Relaxed crystal structures

HfCrCo (Amm2), relaxed in r2SCAN:
{"group": "Amm2", "cell": {"a": 8.187, "b": 4.885, "c": 8.749}, "sites": [["Hf", "4c", 0.1913, 0, 0], ["Hf", "4c", 0.3165, 0, 0.3309], ["Cr", "2a", 0, 0, 0.4956], ["Cr", "2b", 0.5, 0, 0.829], ["Cr", "4d", 0, 0.244, 0.2482], ["Co", "4c", 0.2511, 0, 0.6633], ["Co", "4e", 0.5, 0.2464, 0.0806]]}
